Relaxed surfaces of AlMn5B6 (Pmmm)

Miller indices refer to the conventional cell with roughly a = 3.0 Å, b = 3.0 Å, c = 24.1 Å. A slab's termination, or an adsorbate's site, needn't be the most stable one. Unless it was free, the lattice is the bulk crystal's, which may come from another functional.

A (001) slab with Al2 beyond the crystal's formula (Al6B24Mn20), relaxed in r2SCAN:
50
Lattice="2.9914 0 0 0 5.8627 0 0 0 38.2396" pbc="T T F"
Al 1.496 2.926 7.108
Al 1.496 5.857 7.108
Mn 0 1.458 8.741
Mn 0 4.39 8.741
B 1.496 2.926 9.419
B 1.496 5.857 9.419
B 0 2.926 10.327
B 0 5.857 10.327
Mn 1.496 1.465 11.2
Mn 1.496 4.396 11.2
B 0 2.925 12.075
B 0 5.857 12.075
B 1.496 2.928 13.01
B 1.496 5.859 13.01
Mn 0 1.471 13.651
Mn 0 4.403 13.651
Mn 1.496 2.912 15.273
Mn 1.496 5.843 15.273
B 0 1.464 15.878
B 0 4.395 15.878
B 0 0.009 16.868
B 0 2.941 16.868
Mn 1.496 1.497 17.483
Mn 1.496 4.428 17.483
Al 0 0.014 19.12
Al 0 2.946 19.12
Mn 1.496 1.497 20.757
Mn 1.496 4.428 20.757
B 0 0.009 21.371
B 0 2.941 21.371
B 0 1.464 22.362
B 0 4.395 22.362
Mn 1.496 2.912 22.967
Mn 1.496 5.843 22.967
Mn 0 1.471 24.589
Mn 0 4.403 24.589
B 1.496 2.928 25.23
B 1.496 5.859 25.23
B 0 2.925 26.165
B 0 5.857 26.165
Mn 1.496 1.465 27.04
Mn 1.496 4.396 27.04
B 0 2.926 27.912
B 0 5.857 27.912
B 1.496 2.926 28.82
B 1.496 5.857 28.82
Mn 0 1.458 29.499
Mn 0 4.39 29.499
Al 1.496 2.926 31.132
Al 1.496 5.857 31.132

A (001) slab with Al5B4Mn5 beyond the crystal's formula (Al20B94Mn80, net moment 3.2 μB), relaxed in r2SCAN:
194
Lattice="5.9828 0 0 2.9914 5.8627 0 0 0 62.1992" pbc="T T F"
Al 4.487 0.062 7.145
Al 1.496 2.87 7.15
Al 1.496 0.06 7.215
Al 4.487 2.862 7.168
Mn 2.977 4.401 8.708
Mn 5.997 4.401 8.708
Mn 3.009 1.475 8.812
Mn 5.965 1.475 8.812
B 1.496 2.92 9.442
B 4.487 2.983 9.443
B 7.479 5.853 9.436
B 2.993 2.962 10.344
B 5.981 2.962 10.344
B 2.999 5.85 10.328
B 5.975 5.85 10.328
Mn 1.496 1.451 11.213
Mn 4.487 1.467 11.231
Mn 4.487 4.41 11.203
Mn 7.479 4.398 11.21
B 2.992 2.95 12.079
B 5.982 2.95 12.079
B 2.998 5.858 12.057
B 5.976 5.858 12.057
B 4.487 0.001 13.007
B 7.479 2.946 13.023
B 4.487 2.953 13.023
B 4.487 5.862 13.004
Mn 2.99 1.46 13.644
Mn 5.984 1.46 13.644
Mn 2.99 4.399 13.653
Mn 5.985 4.399 13.653
Mn 1.496 0.02 15.271
Mn 4.487 0.022 15.271
Mn 4.487 2.951 15.269
Mn 7.479 2.952 15.272
B 2.991 1.468 15.878
B 5.983 1.468 15.878
B 2.991 4.4 15.876
B 5.983 4.4 15.876
B 2.992 2.922 16.867
B 5.982 2.922 16.867
B 2.991 5.854 16.867
B 5.983 5.854 16.867
Mn 1.496 1.435 17.48
Mn 4.487 1.435 17.481
Mn 4.487 4.364 17.479
Mn 7.479 4.364 17.479
Al 2.991 2.917 19.118
Al 5.983 2.917 19.118
Al 2.991 5.847 19.118
Al 5.983 5.847 19.118
Mn 1.496 1.434 20.756
Mn 4.487 1.433 20.756
Mn 4.487 4.365 20.756
Mn 7.479 4.365 20.757
B 2.991 2.921 21.369
B 5.983 2.921 21.369
B 2.991 5.852 21.369
B 5.983 5.852 21.369
B 2.992 1.466 22.36
B 5.983 1.466 22.36
B 2.992 4.397 22.36
B 5.983 4.397 22.36
Mn 1.496 0.018 22.966
Mn 4.487 0.018 22.966
Mn 4.487 2.949 22.966
Mn 7.479 2.949 22.966
Mn 2.991 1.46 24.587
Mn 5.983 1.46 24.587
Mn 2.991 4.392 24.587
Mn 5.983 4.392 24.587
B 1.496 0.004 25.226
B 4.487 0.004 25.226
B 4.487 2.936 25.226
B 7.479 2.936 25.226
B 2.991 0.006 26.166
B 5.983 0.006 26.166
B 2.991 2.937 26.166
B 5.983 2.937 26.166
Mn 1.496 1.465 27.033
Mn 4.487 1.465 27.033
Mn 4.487 4.396 27.033
Mn 7.479 4.396 27.033
B 2.991 0.004 27.907
B 5.983 0.004 27.907
B 2.991 2.935 27.907
B 5.983 2.935 27.907
B 1.496 0.004 28.823
B 4.487 0.004 28.823
B 4.487 2.935 28.823
B 7.479 2.935 28.823
Mn 2.991 1.471 29.488
Mn 5.983 1.471 29.488
Mn 2.991 4.403 29.488
Mn 5.983 4.403 29.488
Al 1.496 0.003 31.1
Al 4.487 0.003 31.1
Al 4.487 2.934 31.1
Al 7.479 2.934 31.1
Mn 2.991 1.471 32.712
Mn 5.983 1.471 32.712
Mn 2.991 4.403 32.712
Mn 5.983 4.403 32.712
B 1.496 0.004 33.376
B 4.487 0.004 33.376
B 4.487 2.935 33.376
B 7.479 2.935 33.376
B 2.991 0.004 34.292
B 5.983 0.004 34.292
B 2.991 2.935 34.292
B 5.983 2.935 34.292
Mn 1.496 1.465 35.166
Mn 4.487 1.465 35.166
Mn 4.487 4.396 35.166
Mn 7.479 4.396 35.166
B 2.991 0.006 36.033
B 5.983 0.006 36.033
B 2.991 2.937 36.033
B 5.983 2.937 36.033
B 1.496 0.004 36.973
B 4.487 0.004 36.973
B 4.487 2.936 36.973
B 7.479 2.936 36.973
Mn 2.991 1.46 37.612
Mn 5.983 1.46 37.612
Mn 2.991 4.392 37.612
Mn 5.983 4.392 37.612
Mn 1.496 0.018 39.234
Mn 4.487 0.018 39.233
Mn 4.487 2.949 39.234
Mn 7.479 2.949 39.233
B 2.992 1.466 39.84
B 5.983 1.466 39.84
B 2.992 4.397 39.839
B 5.983 4.397 39.839
B 2.991 2.921 40.83
B 5.983 2.921 40.83
B 2.991 5.852 40.83
B 5.983 5.852 40.83
Mn 1.496 1.434 41.443
Mn 4.487 1.433 41.443
Mn 4.487 4.365 41.443
Mn 7.479 4.365 41.443
Al 2.991 2.917 43.081
Al 5.983 2.917 43.081
Al 2.991 5.847 43.081
Al 5.983 5.847 43.081
Mn 1.496 1.435 44.719
Mn 4.487 1.435 44.718
Mn 4.487 4.364 44.72
Mn 7.479 4.364 44.72
B 2.992 2.922 45.332
B 5.982 2.922 45.332
B 2.991 5.854 45.333
B 5.983 5.854 45.333
B 2.991 1.468 46.322
B 5.983 1.468 46.322
B 2.991 4.4 46.323
B 5.983 4.4 46.323
Mn 1.496 0.02 46.929
Mn 4.487 0.022 46.929
Mn 4.487 2.951 46.93
Mn 7.479 2.952 46.927
Mn 2.99 4.399 48.546
Mn 5.985 4.399 48.546
Mn 2.99 1.46 48.555
Mn 5.984 1.46 48.555
B 4.487 0.001 49.192
B 7.479 2.946 49.176
B 4.487 2.953 49.176
B 4.487 5.862 49.195
B 2.992 2.95 50.12
B 5.982 2.95 50.12
B 2.998 5.858 50.142
B 5.976 5.858 50.142
Mn 1.496 1.451 50.986
Mn 4.487 1.467 50.968
Mn 4.487 4.41 50.996
Mn 7.479 4.398 50.989
B 2.993 2.962 51.855
B 5.981 2.962 51.855
B 2.999 5.85 51.871
B 5.975 5.85 51.871
B 1.496 2.92 52.758
B 4.487 2.983 52.756
B 7.479 5.853 52.763
Mn 3.009 1.475 53.387
Mn 5.965 1.475 53.387
Mn 2.977 4.401 53.491
Mn 5.997 4.401 53.491
Al 1.496 0.06 54.984
Al 1.496 2.87 55.049
Al 4.487 2.862 55.031
Al 4.487 0.062 55.054

A (001) slab with Al5B4Mn3 beyond the crystal's formula (Al20B94Mn78, net moment 7 μB), relaxed in r2SCAN:
192
Lattice="2.9914 0 0 0 11.7253 0 0 0 62.1992" pbc="T T F"
Al 1.496 2.93 7.188
Al 1.496 5.777 7.153
Al 1.496 11.707 7.152
Mn 0 7.302 8.711
Al 1.496 9.411 8.727
Mn 0 1.431 8.789
Mn 0 4.362 8.802
B 1.496 5.879 9.438
B 1.496 11.614 9.405
B 1.496 2.898 9.471
B 0 8.805 10.294
B 0 11.636 10.29
B 0 2.903 10.384
B 0 5.858 10.35
Mn 1.496 1.443 11.23
Mn 1.496 4.398 11.239
Mn 1.496 7.355 11.195
Mn 1.496 10.272 11.195
B 0 8.809 12.019
B 0 2.917 12.109
B 0 5.865 12.082
B 0 11.686 12.054
B 1.496 2.919 13.044
B 1.496 5.852 13.027
B 1.496 8.797 12.976
B 1.496 11.698 13.003
Mn 0 7.346 13.63
Mn 0 10.246 13.634
Mn 0 1.446 13.652
Mn 0 4.404 13.664
Mn 1.496 2.902 15.277
Mn 1.496 5.848 15.265
Mn 1.496 8.777 15.263
Mn 1.496 11.695 15.268
B 0 1.457 15.878
B 0 4.392 15.877
B 0 7.326 15.874
B 0 10.253 15.873
B 0 0.003 16.866
B 0 2.937 16.868
B 0 5.871 16.864
B 0 8.799 16.863
Mn 1.496 1.491 17.479
Mn 1.496 4.428 17.477
Mn 1.496 7.358 17.479
Mn 1.496 10.288 17.477
Al 0 0.009 19.117
Al 0 2.943 19.117
Al 0 5.875 19.117
Al 0 8.806 19.116
Mn 1.496 1.494 20.754
Mn 1.496 4.426 20.755
Mn 1.496 7.357 20.754
Mn 1.496 10.288 20.756
B 0 0.007 21.368
B 0 2.938 21.368
B 0 5.87 21.368
B 0 8.801 21.368
B 0 1.462 22.359
B 0 4.393 22.359
B 0 7.325 22.358
B 0 10.256 22.359
Mn 1.496 2.91 22.964
Mn 1.496 5.841 22.964
Mn 1.496 8.772 22.965
Mn 1.496 11.704 22.965
Mn 0 1.467 24.587
Mn 0 4.399 24.587
Mn 0 7.33 24.587
Mn 0 10.261 24.587
B 1.496 2.924 25.225
B 1.496 5.855 25.225
B 1.496 8.786 25.225
B 1.496 11.717 25.226
B 0 2.922 26.165
B 0 5.853 26.165
B 0 8.784 26.165
B 0 11.716 26.165
Mn 1.496 1.463 27.033
Mn 1.496 4.394 27.033
Mn 1.496 7.325 27.033
Mn 1.496 10.257 27.033
B 0 2.924 27.907
B 0 5.855 27.907
B 0 8.787 27.907
B 0 11.718 27.907
B 1.496 2.924 28.822
B 1.496 5.855 28.822
B 1.496 8.786 28.822
B 1.496 11.717 28.822
Mn 0 1.456 29.487
Mn 0 4.387 29.487
Mn 0 7.319 29.487
Mn 0 10.25 29.487
Al 1.496 2.925 31.1
Al 1.496 5.856 31.1
Al 1.496 8.787 31.1
Al 1.496 11.719 31.1
Mn 0 1.456 32.712
Mn 0 4.387 32.712
Mn 0 7.319 32.712
Mn 0 10.25 32.712
B 1.496 2.924 33.377
B 1.496 5.855 33.377
B 1.496 8.786 33.377
B 1.496 11.717 33.377
B 0 2.924 34.292
B 0 5.855 34.292
B 0 8.787 34.292
B 0 11.718 34.292
Mn 1.496 1.463 35.167
Mn 1.496 4.394 35.166
Mn 1.496 7.325 35.167
Mn 1.496 10.257 35.166
B 0 2.922 36.034
B 0 5.853 36.034
B 0 8.784 36.034
B 0 11.716 36.034
B 1.496 2.924 36.974
B 1.496 5.855 36.974
B 1.496 8.786 36.974
B 1.496 11.717 36.974
Mn 0 1.467 37.612
Mn 0 4.399 37.613
Mn 0 7.33 37.613
Mn 0 10.261 37.612
Mn 1.496 2.91 39.235
Mn 1.496 5.841 39.235
Mn 1.496 8.772 39.235
Mn 1.496 11.704 39.234
B 0 1.462 39.841
B 0 4.393 39.841
B 0 7.325 39.841
B 0 10.256 39.84
B 0 0.007 40.831
B 0 2.938 40.831
B 0 5.87 40.831
B 0 8.801 40.831
Mn 1.496 1.494 41.445
Mn 1.496 4.426 41.444
Mn 1.496 7.357 41.445
Mn 1.496 10.288 41.443
Al 0 0.009 43.082
Al 0 2.943 43.082
Al 0 5.875 43.082
Al 0 8.806 43.083
Mn 1.496 1.491 44.72
Mn 1.496 4.428 44.722
Mn 1.496 7.358 44.721
Mn 1.496 10.288 44.722
B 0 0.003 45.333
B 0 2.937 45.331
B 0 5.871 45.335
B 0 8.799 45.336
B 0 1.457 46.321
B 0 4.392 46.323
B 0 7.326 46.325
B 0 10.253 46.326
Mn 1.496 2.902 46.922
Mn 1.496 5.848 46.934
Mn 1.496 8.777 46.936
Mn 1.496 11.695 46.932
Mn 0 1.446 48.547
Mn 0 4.404 48.535
Mn 0 7.346 48.569
Mn 0 10.246 48.565
B 1.496 2.919 49.155
B 1.496 5.852 49.173
B 1.496 8.797 49.223
B 1.496 11.698 49.197
B 0 2.917 50.09
B 0 5.865 50.117
B 0 11.686 50.145
B 0 8.809 50.18
Mn 1.496 1.443 50.969
Mn 1.496 4.398 50.96
Mn 1.496 7.355 51.004
Mn 1.496 10.272 51.005
B 0 2.903 51.815
B 0 5.858 51.849
B 0 8.805 51.906
B 0 11.636 51.909
B 1.496 2.898 52.728
B 1.496 5.879 52.761
B 1.496 11.614 52.794
Mn 0 1.431 53.41
Mn 0 4.362 53.397
Mn 0 7.302 53.488
Al 1.496 9.411 53.472
Al 1.496 2.93 55.011
Al 1.496 5.777 55.047
Al 1.496 11.707 55.047
